Relaxed structures from a DFT study of Sn(NMe2)4 adsorbed on bare α-quartz SiO2(0001), closed by siloxane bridges

They can include metastable forms and reference structures, such as a clean host or a free molecule. Learned potentials proposed many of the starting structures, and made any amorphous part.

A slab (C8H38N4O77Si35Sn), relaxed in r2SCAN+rVV10 with the first 56 atoms held:
163
Lattice="12.8783 0 0 -6.4392 11.153 0 0 0 32" pbc="T T F"
O 4.898 0.035 5
H 0.004 0.703 5.009
O 0.299 1.628 5
H 8.283 2.296 5.009
O 8.578 3.221 5
H 3.683 3.89 5.009
O 3.978 4.815 5
H -0.916 5.483 5.009
O -0.621 6.408 5
H 7.363 7.076 5.009
O 7.658 8.001 5
H 2.764 8.669 5.009
O 3.058 9.595 5
H -1.836 10.263 5.009
H 6.634 0.006 5.192
H 2.035 1.599 5.192
H 10.314 3.192 5.192
H 5.714 4.786 5.192
H 1.115 6.379 5.192
H -3.485 7.972 5.192
H 4.794 9.565 5.192
O 7.541 0.274 5.441
O 2.942 1.867 5.441
O -1.658 3.46 5.441
O 6.621 5.053 5.441
O 2.022 6.647 5.441
O -2.578 8.24 5.441
O 5.701 9.833 5.441
Si 4.106 0.968 6.098
Si -0.493 2.562 6.098
Si 7.786 4.155 6.098
Si 3.187 5.748 6.098
Si -1.413 7.341 6.098
Si 6.866 8.935 6.098
Si 2.267 10.528 6.098
O 9.677 0.513 6.697
O 5.077 2.107 6.697
O 0.478 3.7 6.697
O 8.757 5.293 6.697
O 4.157 6.887 6.697
O -0.442 8.48 6.697
O -5.042 10.073 6.697
O -0.869 1.538 7.291
O 7.41 3.131 7.291
O 2.81 4.724 7.291
O -1.789 6.317 7.291
O 6.49 7.911 7.291
O 1.891 9.504 7.291
O -2.709 11.097 7.291
Si 10.744 0.739 7.89
Si 6.144 2.333 7.89
Si 1.545 3.926 7.89
Si -3.054 5.519 7.89
Si 5.224 7.113 7.89
Si 0.625 8.706 7.89
Si -3.974 10.299 7.89
O 6.546 0.882 8.46
O 1.951 2.472 8.451
O 10.228 4.07 8.464
O 5.62 5.658 8.453
O 1.008 7.25 8.459
O -3.569 8.847 8.453
O 4.705 10.438 8.453
O 10.168 1.578 9.139
O 5.548 3.165 9.132
O 0.952 4.757 9.134
O -3.649 6.356 9.131
O 4.635 7.947 9.136
O 0.036 9.543 9.134
O -4.562 11.133 9.135
Si 1.864 1.482 9.713
Si 10.151 3.079 9.73
Si 5.536 4.665 9.713
Si 0.934 6.257 9.722
Si -3.654 7.856 9.714
Si 4.622 9.449 9.716
Si 0.021 11.042 9.72
O 7.702 0.242 10.695
O 0.547 1.589 10.655
O 3.104 1.838 10.689
O 8.827 3.176 10.668
O -1.501 3.446 10.715
O 4.225 4.767 10.665
O 6.78 5.02 10.681
O -0.365 6.349 10.688
O 2.198 6.619 10.666
O 7.91 7.973 10.661
O -2.41 8.206 10.686
O 3.31 9.565 10.666
O 5.865 9.803 10.687
O -1.292 11.149 10.67
Si 7.829 0.32 12.309
Si 0.499 1.434 12.278
Si 3.223 1.914 12.304
Si 8.784 3.031 12.292
Si -1.37 3.509 12.339
Si 4.181 4.621 12.289
Si 6.905 5.098 12.294
Si -0.402 6.206 12.322
Si 2.32 6.703 12.279
Si 7.867 7.81 12.284
Si -2.283 8.28 12.3
Si 3.272 9.408 12.291
Si 5.995 9.881 12.301
Si -1.337 10.995 12.294
O 8.857 1.48 12.713
O 4.25 3.073 12.716
O -0.319 4.653 12.726
O 7.938 6.256 12.685
O 3.357 7.854 12.693
O -1.259 9.443 12.707
O -5.848 11.036 12.698
O -0.86 2.064 12.83
O 2.835 5.285 12.843
O 3.756 0.5 12.857
O 6.374 0.595 12.941
O 1.766 2.196 12.927
O 7.431 3.682 12.851
O 10.044 3.798 12.943
O 5.453 5.38 12.929
O -1.759 6.866 12.856
O 0.871 7.005 12.902
O 6.524 8.465 12.854
O -3.738 8.557 12.933
O 1.927 10.06 12.862
O 4.543 10.165 12.936
H -3.249 6.028 14.698
H 10.382 1.585 15.049
H 0.002 8.268 15.08
H -0.091 1.448 15.248
H 1.867 6.765 15.239
H 8.315 5.03 15.335
H 1.597 5.053 15.563
C 8.971 5.89 15.556
H 8.323 6.777 15.628
H 9.529 2.979 15.731
N -1.249 3.119 15.743
N -0.112 6.276 15.715
C 10.406 2.337 15.848
H 0.841 2.853 15.774
H -1.544 7.814 15.825
C 1.32 6.063 15.877
C -0.462 7.681 15.882
C -0.075 2.287 15.955
Sn -1.281 4.927 16.7
H 10.308 1.798 16.805
N -3.142 5.722 16.77
H -0.122 8.109 16.84
H 1.681 6.216 16.906
H -0.014 1.852 16.966
H 8.288 4.554 17.824
C 8.911 5.459 17.93
H 8.229 6.302 18.108
N -0.533 4.666 18.572
H -1.266 2.708 18.747
H 0.143 6.646 18.721
H 9.53 5.34 18.823
C -0.966 3.547 19.379
C -0.175 5.823 19.364
H -0.149 3.197 20.026
H -1.817 3.791 20.037
H 0.663 5.585 20.034
H -1.002 6.19 19.995

A slab (C8H38N4O77Si35Sn), relaxed in r2SCAN+rVV10 with the first 56 atoms held:
163
Lattice="12.8783 0 0 -6.4392 11.153 0 0 0 32" pbc="T T F"
O 4.898 0.035 5
H 0.004 0.703 5.009
O 0.299 1.628 5
H 8.283 2.296 5.009
O 8.578 3.221 5
H 3.683 3.89 5.009
O 3.978 4.815 5
H -0.916 5.483 5.009
O -0.621 6.408 5
H 7.363 7.076 5.009
O 7.658 8.001 5
H 2.764 8.669 5.009
O 3.058 9.595 5
H -1.836 10.263 5.009
H 6.634 0.006 5.192
H 2.035 1.599 5.192
H 10.314 3.192 5.192
H 5.714 4.786 5.192
H 1.115 6.379 5.192
H -3.485 7.972 5.192
H 4.794 9.565 5.192
O 7.541 0.274 5.441
O 2.942 1.867 5.441
O -1.658 3.46 5.441
O 6.621 5.053 5.441
O 2.022 6.647 5.441
O -2.578 8.24 5.441
O 5.701 9.833 5.441
Si 4.106 0.968 6.098
Si -0.493 2.562 6.098
Si 7.786 4.155 6.098
Si 3.187 5.748 6.098
Si -1.413 7.341 6.098
Si 6.866 8.935 6.098
Si 2.267 10.528 6.098
O 9.677 0.513 6.697
O 5.077 2.107 6.697
O 0.478 3.7 6.697
O 8.757 5.293 6.697
O 4.157 6.887 6.697
O -0.442 8.48 6.697
O -5.042 10.073 6.697
O -0.869 1.538 7.291
O 7.41 3.131 7.291
O 2.81 4.724 7.291
O -1.789 6.317 7.291
O 6.49 7.911 7.291
O 1.891 9.504 7.291
O -2.709 11.097 7.291
Si 10.744 0.739 7.89
Si 6.144 2.333 7.89
Si 1.545 3.926 7.89
Si -3.054 5.519 7.89
Si 5.224 7.113 7.89
Si 0.625 8.706 7.89
Si -3.974 10.299 7.89
O 6.556 0.882 8.449
O 1.947 2.473 8.454
O 10.22 4.064 8.453
O 5.623 5.661 8.46
O 1.03 7.261 8.476
O -3.581 8.844 8.455
O 4.716 10.441 8.451
O 10.147 1.569 9.133
O 5.555 3.166 9.136
O 0.956 4.765 9.133
O -3.656 6.349 9.13
O 4.632 7.949 9.133
O 0.027 9.546 9.128
O -4.558 11.134 9.137
Si 1.866 1.484 9.717
Si 10.136 3.071 9.713
Si 5.543 4.667 9.72
Si 0.947 6.262 9.737
Si -3.667 7.849 9.714
Si 4.625 9.45 9.713
Si 0.025 11.046 9.711
O 5.147 0.018 10.652
O 7.704 0.243 10.687
O 0.553 1.587 10.665
O 3.105 1.846 10.691
O 8.828 3.176 10.668
O -1.494 3.424 10.676
O 4.233 4.767 10.674
O 6.79 5.021 10.688
O -0.367 6.374 10.684
O 2.186 6.597 10.718
O 7.903 7.957 10.668
O -2.42 8.192 10.68
O 3.311 9.573 10.656
O 5.871 9.797 10.685
Si 7.832 0.314 12.302
Si 0.509 1.432 12.289
Si 3.233 1.913 12.306
Si 8.791 3.023 12.292
Si -1.361 3.506 12.288
Si 4.189 4.617 12.298
Si 6.918 5.098 12.302
Si -0.403 6.216 12.313
Si 2.32 6.691 12.34
Si 7.868 7.809 12.294
Si -2.285 8.277 12.292
Si 3.273 9.402 12.279
Si 5.995 9.879 12.299
Si -1.334 10.998 12.274
O 8.861 1.472 12.711
O 4.265 3.066 12.719
O -0.323 4.655 12.684
O 7.945 6.257 12.711
O 3.374 7.85 12.674
O -1.25 9.442 12.66
O -5.851 11.034 12.705
O 3.76 0.493 12.849
O -0.841 2.086 12.844
O 6.376 0.592 12.93
O 1.778 2.189 12.939
O 7.448 3.684 12.858
O 10.065 3.782 12.928
O 2.846 5.265 12.872
O 5.464 5.375 12.933
O -1.757 6.87 12.865
O 0.862 6.989 12.947
O 6.523 8.466 12.861
O -3.736 8.567 12.929
O 1.924 10.05 12.85
O 4.54 10.168 12.924
H 0.297 8.84 14.723
H -0.235 3.441 15.041
H 1.391 4.104 15.105
H 4.22 8.433 15.116
H 4.606 6.078 15.27
H -1.379 8.786 15.299
C -0.358 9.124 15.549
H -2.12 4.822 15.568
H 2.662 9.127 15.606
H -0.384 10.223 15.591
C 0.448 4.042 15.652
N 2.784 7.024 15.692
N -0.116 5.367 15.849
C 3.39 8.344 15.826
H 3.343 4.994 15.857
C 3.774 5.991 15.978
C -1.491 5.313 16.323
H -1.881 6.324 16.468
H 0.615 3.477 16.583
Sn 1.04 6.784 16.755
H 3.803 8.539 16.83
N 0.118 8.58 16.801
H 4.199 6.057 16.993
H -1.617 4.759 17.268
H -1.796 8.62 17.747
C -0.746 8.915 17.916
H -0.738 10 18.083
H 0.53 4.429 18.662
N 1.34 6.361 18.729
H -0.401 8.426 18.828
H 2.256 4.455 19.076
H 2.311 8.191 19.068
C 1.299 4.991 19.194
H 3.35 6.777 19.342
C 2.32 7.161 19.435
H 1.044 4.963 20.263
H 2.083 7.193 20.508

A slab (C8H38N4O77Si35Sn), relaxed in r2SCAN+rVV10 with the first 56 atoms held:
163
Lattice="12.8783 0 0 -6.4392 11.153 0 0 0 32" pbc="T T F"
O 4.898 0.035 5
H 0.004 0.703 5.009
O 0.299 1.628 5
H 8.283 2.296 5.009
O 8.578 3.221 5
H 3.683 3.89 5.009
O 3.978 4.815 5
H -0.916 5.483 5.009
O -0.621 6.408 5
H 7.363 7.076 5.009
O 7.658 8.001 5
H 2.764 8.669 5.009
O 3.058 9.595 5
H -1.836 10.263 5.009
H 6.634 0.006 5.192
H 2.035 1.599 5.192
H 10.314 3.192 5.192
H 5.714 4.786 5.192
H 1.115 6.379 5.192
H -3.485 7.972 5.192
H 4.794 9.565 5.192
O 7.541 0.274 5.441
O 2.942 1.867 5.441
O -1.658 3.46 5.441
O 6.621 5.053 5.441
O 2.022 6.647 5.441
O -2.578 8.24 5.441
O 5.701 9.833 5.441
Si 4.106 0.968 6.098
Si -0.493 2.562 6.098
Si 7.786 4.155 6.098
Si 3.187 5.748 6.098
Si -1.413 7.341 6.098
Si 6.866 8.935 6.098
Si 2.267 10.528 6.098
O 9.677 0.513 6.697
O 5.077 2.107 6.697
O 0.478 3.7 6.697
O 8.757 5.293 6.697
O 4.157 6.887 6.697
O -0.442 8.48 6.697
O -5.042 10.073 6.697
O -0.869 1.538 7.291
O 7.41 3.131 7.291
O 2.81 4.724 7.291
O -1.789 6.317 7.291
O 6.49 7.911 7.291
O 1.891 9.504 7.291
O -2.709 11.097 7.291
Si 10.744 0.739 7.89
Si 6.144 2.333 7.89
Si 1.545 3.926 7.89
Si -3.054 5.519 7.89
Si 5.224 7.113 7.89
Si 0.625 8.706 7.89
Si -3.974 10.299 7.89
O 1.949 2.471 8.45
O -3.581 8.841 8.445
O 6.545 0.881 8.457
O 10.226 4.069 8.462
O 5.625 5.661 8.456
O 1.015 7.252 8.461
O 4.699 10.438 8.457
O 10.163 1.578 9.138
O 5.555 3.168 9.134
O 0.961 4.76 9.138
O -3.648 6.352 9.132
O 4.629 7.946 9.133
O 0.032 9.542 9.132
O -4.558 11.132 9.137
Si 1.865 1.482 9.713
Si 10.145 3.079 9.727
Si 5.542 4.668 9.717
Si 0.938 6.26 9.725
Si -3.661 7.854 9.71
Si 4.616 9.446 9.718
Si 0.019 11.041 9.717
O 5.144 0 10.665
O 7.7 0.237 10.691
O 0.547 1.588 10.653
O 3.103 1.842 10.689
O 8.823 3.178 10.668
O -1.505 3.446 10.71
O 4.228 4.772 10.664
O 6.783 5.025 10.69
O -0.366 6.352 10.683
O 2.183 6.632 10.689
O 7.906 7.957 10.662
O -2.413 8.222 10.669
O 3.308 9.553 10.674
O 5.862 9.798 10.685
Si 7.825 0.318 12.305
Si 0.498 1.43 12.276
Si 3.221 1.916 12.304
Si 8.78 3.029 12.293
Si -1.376 3.5 12.333
Si 4.182 4.622 12.289
Si 6.907 5.1 12.305
Si -0.418 6.198 12.312
Si 2.305 6.7 12.304
Si 7.866 7.806 12.286
Si -2.286 8.287 12.283
Si 3.267 9.404 12.299
Si 5.993 9.877 12.299
Si -1.34 10.997 12.29
O 8.854 1.477 12.707
O 4.251 3.073 12.713
O -0.332 4.648 12.726
O 7.939 6.257 12.71
O 3.337 7.853 12.718
O -1.259 9.444 12.699
O -5.847 11.031 12.691
O -0.864 2.057 12.823
O 2.835 5.28 12.842
O -1.774 6.867 12.828
O 3.753 0.5 12.854
O 6.371 0.598 12.935
O 1.763 2.193 12.928
O 7.432 3.683 12.857
O 10.043 3.786 12.948
O 5.452 5.38 12.934
O 0.853 6.968 12.945
O 6.52 8.461 12.853
O -3.74 8.569 12.918
O 1.921 10.061 12.863
O 4.542 10.159 12.937
H 1.378 5.288 15.016
H -3.145 6.94 14.998
H -0.369 0.932 15.145
H 10.163 1.481 15.076
H -0.956 8.012 15.283
H 2.335 3.85 15.392
H 9.552 5.231 15.371
C -2.893 6.167 15.731
H 0.79 2.07 15.848
N -1.213 2.716 15.846
H 9.574 2.97 15.828
C 1.983 4.817 15.791
N -1.448 6.051 15.844
C 10.318 2.176 15.911
C -0.218 1.662 15.95
H 2.873 5.444 15.951
C -0.826 7.333 16.137
H 0.245 7.21 16.308
H -3.388 6.44 16.678
H 10.112 1.62 16.841
H -0.266 1.099 16.898
Sn -0.782 4.428 16.868
N 1.222 4.692 17.016
H -1.256 7.837 17.018
H 2.283 3.009 17.8
C 1.949 4.024 18.074
H 2.846 4.599 18.339
N -1.711 4.325 18.671
H 11.356 2.241 18.8
H -1.889 6.406 18.853
H 1.331 3.946 18.971
C -1.645 3.11 19.452
C -1.83 5.516 19.484
H 10.305 2.967 20.022
H -2.748 5.478 20.087
H -0.815 3.105 20.179
H -0.987 5.652 20.181

The free adsorbate (C8H24N4Sn), relaxed in r2SCAN+rVV10:
37
C8H24N4Sn
Sn -0.002 0.001 -0.006
C -2.806 0.379 1
N -1.861 0.804 -0.01
C -2.495 1.183 -1.255
H -3.405 -0.494 0.694
H -3.509 1.192 1.23
H -2.287 0.123 1.927
H -3.142 2.057 -1.102
H -3.127 0.384 -1.678
H -1.744 1.449 -2.001
C 2.333 0.868 -1.682
N 1.023 1.264 -1.212
C 0.888 2.697 -1.058
H 2.386 -0.216 -1.803
H 3.147 1.173 -1.004
H 2.54 1.32 -2.661
H 0.987 3.196 -2.032
H -0.095 2.947 -0.653
H 1.651 3.133 -0.393
C -0.781 -2.298 -1.776
N 0.025 -1.923 -0.635
C 1.222 -2.726 -0.498
H -1.101 -3.346 -1.689
H -1.683 -1.684 -1.827
H -0.248 -2.199 -2.736
H 1.861 -2.704 -1.397
H 0.958 -3.777 -0.317
H 1.819 -2.381 0.348
C 1.272 1.06 2.501
N 0.812 -0.143 1.842
C 0.368 -1.163 2.767
H 1.615 1.792 1.766
H 2.12 0.833 3.162
H 0.496 1.54 3.12
H -0.008 -2.033 2.225
H -0.428 -0.814 3.445
H 1.204 -1.496 3.398
